Relaxed structures from a DFT study of these cases:
- Mo(CO)6 adsorbed on a full inhibitor layer of trichloro(propyl)silane (bound by Si(nPr)Cl3 + H* → SiC3H7Cl2* + HCl; 2.6 per nm²) on amorphous Si3N4 with 4.3 NH2 and 4.3 NH per nm²
- the reaction Mo(CO)6 → Mo(CO)5* + CO at a full inhibitor layer of trichloro(propyl)silane (bound by Si(nPr)Cl3 + H* → SiC3H7Cl2* + HCl; 2.6 per nm²) on amorphous Si3N4 with 4.3 NH2 and 4.3 NH per nm²
- the reaction Mo(CO)6 → MoC6O6(NH2)* (in which the surface's Si-N bond parts, with what it took from the surface in brackets) at a full inhibitor layer of trichloro(propyl)silane (bound by Si(nPr)Cl3 + H* → SiC3H7Cl2* + HCl; 2.6 per nm²) on amorphous Si3N4 with 4.3 NH2 and 4.3 NH per nm²
- Mo(CO)6 adsorbed on a full inhibitor layer of trichloro(propyl)silane (bound by Si(nPr)Cl3 + H* → SiC3H7Cl2* + HCl; 2.6 per nm²), less one molecule per cell, on amorphous Si3N4 with 4.3 NH2 and 4.3 NH per nm²
- the reaction Mo(CO)6 → Mo(CO)5* + CO at a full inhibitor layer of trichloro(propyl)silane (bound by Si(nPr)Cl3 + H* → SiC3H7Cl2* + HCl; 2.6 per nm²), less one molecule per cell, on amorphous Si3N4 with 4.3 NH2 and 4.3 NH per nm²
- the reaction Mo(CO)6 → MoC6O6(NH2)* (in which the surface's Si-N bond parts, with what it took from the surface in brackets) at a full inhibitor layer of trichloro(propyl)silane (bound by Si(nPr)Cl3 + H* → SiC3H7Cl2* + HCl; 2.6 per nm²), less one molecule per cell, on amorphous Si3N4 with 4.3 NH2 and 4.3 NH per nm²

They can include metastable forms and reference structures, such as a clean host or a free molecule. Learned potentials proposed many of the starting structures, and made any amorphous part.

A slab (C12Cl4H40MoN46O6Si33), relaxed in r2SCAN+rVV10 with the first 39 atoms held:
142
Lattice="10.7284 0 0 0.5929 10.8538 0 0 0 30" pbc="T T F"
H 2.188 4.547 6
H 5.754 2.33 6.18
H 10.494 4.261 6.169
H 3.997 7.335 6.398
H 6.981 8.052 6.417
H 3.483 2.948 6.589
H 6.258 10.457 6.727
H 5.228 4.859 6.786
Si 1.007 4.577 6.898
H 1.956 8.568 7.009
H 10.335 1.802 7.178
N 3.734 6.919 7.282
Si 5.192 1.868 7.478
N 3.711 2.662 7.536
N 8.811 6.255 7.483
H 2.967 10.382 7.474
N 5.474 0.144 7.553
H 8.732 0.884 7.606
H 11.187 8.916 7.608
N 0.959 6.191 7.706
Si 7.428 7.49 7.714
N 8.138 0.096 7.828
Si 4.791 5.75 7.882
Si 2.231 7.385 7.867
N 10.335 8.554 8.019
N 1.193 3.546 8.275
Si 10.277 6.88 8.401
N 3.258 10.443 8.433
Si 10.619 2.415 8.501
N 6.178 6.616 8.522
Si 6.697 0.455 8.707
N 6.376 2.136 8.839
Si 2.889 3.427 8.774
Si 9.291 9.658 8.783
Si 8.696 4.95 8.914
N 7.897 8.588 8.904
N 9.094 3.269 8.985
N 3.942 4.813 9.137
N 2.371 7.853 9.543
Si 2.265 0.797 9.616
N 0.545 1.145 9.559
Si 3.483 9.261 9.627
Si 7.492 3.03 9.847
N 9.791 5.964 9.798
N 7.271 4.741 9.888
N 3.084 2.263 9.994
N 4.981 8.629 10.008
Si 6.642 8.917 10.041
Si 6.431 6.201 10.211
N 7.099 10.53 10.337
N 9.64 10.539 10.303
Si 3.914 5.094 10.824
N 3.429 10.557 10.804
Si 10.521 0.28 10.888
Si 1.954 7.061 11.092
N 7.05 7.585 11.101
N 5.012 6.288 11.238
N 2.288 5.345 11.256
N 7.763 2.485 11.479
Si 10.022 5.748 11.47
Si 8.424 10.35 11.497
Si 3.646 2.448 11.621
N 4.629 3.801 11.636
Si 4.676 7.951 11.61
N 0.972 9.675 11.551
N 11.103 7.06 11.751
N 10.521 4.13 11.871
N 3.02 7.991 12.134
N 4.744 1.265 12.197
N 10.47 1.354 12.269
Si 9.427 2.778 12.31
N 8.968 8.874 12.346
Si 4.382 10.709 12.259
Si 1.474 4.276 12.42
Si 10.639 8.588 12.381
N 8.698 6.034 12.543
Si 7.934 7.536 12.542
Si 6.443 1.754 12.553
N 2.218 2.696 12.572
H 4.979 4.016 12.564
N 5.271 9.263 12.587
Si 2.143 9.386 12.796
N 7.382 0.375 12.876
Si 1.26 1.411 13.235
H 5.648 6.032 13.153
H 8.654 5.405 13.338
N 2.932 10.835 13.297
H 5.552 9.152 13.552
H 7.945 10.696 13.734
N 0.88 8.79 13.841
N 8.994 3.207 13.932
N 1.696 5.019 13.947
N 6.204 2.728 13.974
H 6.991 3.367 14.12
H 1.447 5.993 14.064
O 7.19 7.718 14.053
N 5.588 6.179 14.163
H 9.784 3.612 14.424
H 8.657 2.451 14.52
H 4.844 5.695 14.644
N 0.785 1.864 14.818
H 1.448 4.499 14.778
C 6.311 7.075 14.829
H 10.698 1.402 15.203
Cl 5.139 0.097 15.274
H 3.418 3.202 15.309
H 1.523 1.848 15.511
Si 5.585 2.108 15.453
Si 11.205 8.899 15.469
Cl 9.671 10.293 15.681
Cl 10.386 7.085 16.015
H 2.324 10.277 15.99
C 4.1 2.96 16.134
H 4.465 3.92 16.519
H 2.629 8.647 16.539
C 1.875 9.442 16.545
O 8.334 4.86 16.709
C 7.456 5.585 16.839
H 2.981 1.261 16.86
Cl 7.058 2.123 16.888
O 3.142 6.092 16.885
C 4.262 6.364 16.898
Mo 6.134 7.129 17.095
H 1.555 3.381 17.206
C 3.387 2.197 17.259
C 5.192 8.86 17.605
C 7.752 8.24 17.68
C 2.288 3.013 17.929
H 4.117 1.883 18.011
C 1.541 9.857 17.986
H 0.638 10.476 17.993
O 4.751 9.806 18.082
O 8.529 8.879 18.227
H 2.704 3.886 18.435
H 2.35 10.488 18.359
H 0.547 8.021 18.604
H 1.756 2.415 18.671
C 1.362 8.671 18.924
C 5.983 6.642 19.032
H 2.273 8.069 18.962
H 1.14 9.008 19.937
O 5.885 6.305 20.125

A slab (C12Cl4H40MoN46O6Si33), relaxed in r2SCAN+rVV10 with the first 39 atoms held:
142
Lattice="10.7284 0 0 0.5929 10.8538 0 0 0 30" pbc="T T F"
H 2.188 4.547 6
H 5.754 2.33 6.18
H 10.494 4.261 6.169
H 3.997 7.335 6.398
H 6.981 8.052 6.417
H 3.483 2.948 6.589
H 6.258 10.457 6.727
H 5.228 4.859 6.786
Si 1.007 4.577 6.898
H 1.956 8.568 7.009
H 10.335 1.802 7.178
N 3.734 6.919 7.282
Si 5.192 1.868 7.478
N 3.711 2.662 7.536
N 8.811 6.255 7.483
H 2.967 10.382 7.474
N 5.474 0.144 7.553
H 8.732 0.884 7.606
H 11.187 8.916 7.608
N 0.959 6.191 7.706
Si 7.428 7.49 7.714
N 8.138 0.096 7.828
Si 4.791 5.75 7.882
Si 2.231 7.385 7.867
N 10.335 8.554 8.019
N 1.193 3.546 8.275
Si 10.277 6.88 8.401
N 3.258 10.443 8.433
Si 10.619 2.415 8.501
N 6.178 6.616 8.522
Si 6.697 0.455 8.707
N 6.376 2.136 8.839
Si 2.889 3.427 8.774
Si 9.291 9.658 8.783
Si 8.696 4.95 8.914
N 7.897 8.588 8.904
N 9.094 3.269 8.985
N 3.942 4.813 9.137
N 2.371 7.853 9.543
Si 2.265 0.797 9.616
N 0.545 1.146 9.559
Si 3.483 9.261 9.627
Si 7.493 3.03 9.847
N 9.791 5.964 9.798
N 7.271 4.741 9.888
N 3.084 2.263 9.993
N 4.98 8.628 10.007
Si 6.641 8.917 10.041
Si 6.431 6.201 10.211
N 7.099 10.53 10.337
N 9.64 10.54 10.303
Si 3.915 5.093 10.824
N 3.43 10.556 10.804
Si 10.521 0.28 10.888
Si 1.955 7.061 11.092
N 7.049 7.585 11.101
N 5.013 6.287 11.24
N 2.288 5.345 11.257
N 7.763 2.485 11.479
Si 10.022 5.748 11.47
Si 8.424 10.35 11.497
Si 3.646 2.447 11.62
N 4.63 3.8 11.635
Si 4.678 7.95 11.61
N 0.972 9.675 11.55
N 11.104 7.06 11.751
N 10.521 4.129 11.87
N 3.021 7.991 12.133
N 4.744 1.264 12.196
N 10.47 1.354 12.271
Si 9.427 2.778 12.311
N 8.968 8.874 12.346
Si 4.382 10.708 12.259
Si 1.474 4.274 12.419
Si 10.639 8.588 12.38
N 8.697 6.033 12.542
Si 7.935 7.535 12.542
Si 6.442 1.754 12.552
N 2.218 2.695 12.571
H 4.978 4.014 12.564
N 5.272 9.263 12.587
Si 2.144 9.385 12.796
N 7.381 0.375 12.876
Si 1.26 1.411 13.236
H 5.659 6.021 13.158
H 8.655 5.404 13.337
N 2.932 10.834 13.297
H 5.565 9.155 13.547
H 7.944 10.696 13.735
N 0.88 8.789 13.84
N 8.995 3.208 13.934
N 1.695 5.016 13.947
N 6.203 2.73 13.971
H 6.988 3.371 14.115
H 1.445 5.99 14.066
O 7.191 7.719 14.053
N 5.607 6.161 14.17
H 9.79 3.604 14.426
H 8.654 2.452 14.52
H 4.875 5.665 14.656
N 0.788 1.864 14.819
H 1.447 4.495 14.777
C 6.324 7.064 14.833
H 10.702 1.402 15.206
Cl 5.133 0.103 15.273
H 3.427 3.22 15.327
H 1.528 1.845 15.51
Si 5.589 2.111 15.453
Si 11.199 8.895 15.466
Cl 9.673 10.298 15.679
Cl 10.364 7.084 15.998
H 2.324 10.26 16.003
C 4.114 2.97 16.147
H 4.488 3.925 16.534
H 2.617 8.623 16.54
C 1.868 9.423 16.55
H 2.998 1.269 16.876
Cl 7.073 2.118 16.876
O 8.353 4.857 16.853
C 7.469 5.582 16.916
O 3.146 6.091 16.879
C 4.266 6.363 16.898
Mo 6.136 7.13 17.101
H 1.563 3.381 17.217
C 3.401 2.207 17.272
C 5.189 8.861 17.597
C 7.747 8.252 17.685
C 2.3 3.021 17.941
H 4.133 1.897 18.025
C 1.532 9.828 17.993
H 0.632 10.451 18.004
O 4.744 9.806 18.072
O 8.523 8.897 18.225
H 2.711 3.899 18.442
H 2.344 10.452 18.374
H 0.528 7.992 18.594
H 1.773 2.424 18.687
C 1.346 8.635 18.921
C 5.961 6.666 19.04
H 2.254 8.027 18.955
H 1.125 8.964 19.937
O 5.851 6.35 20.139
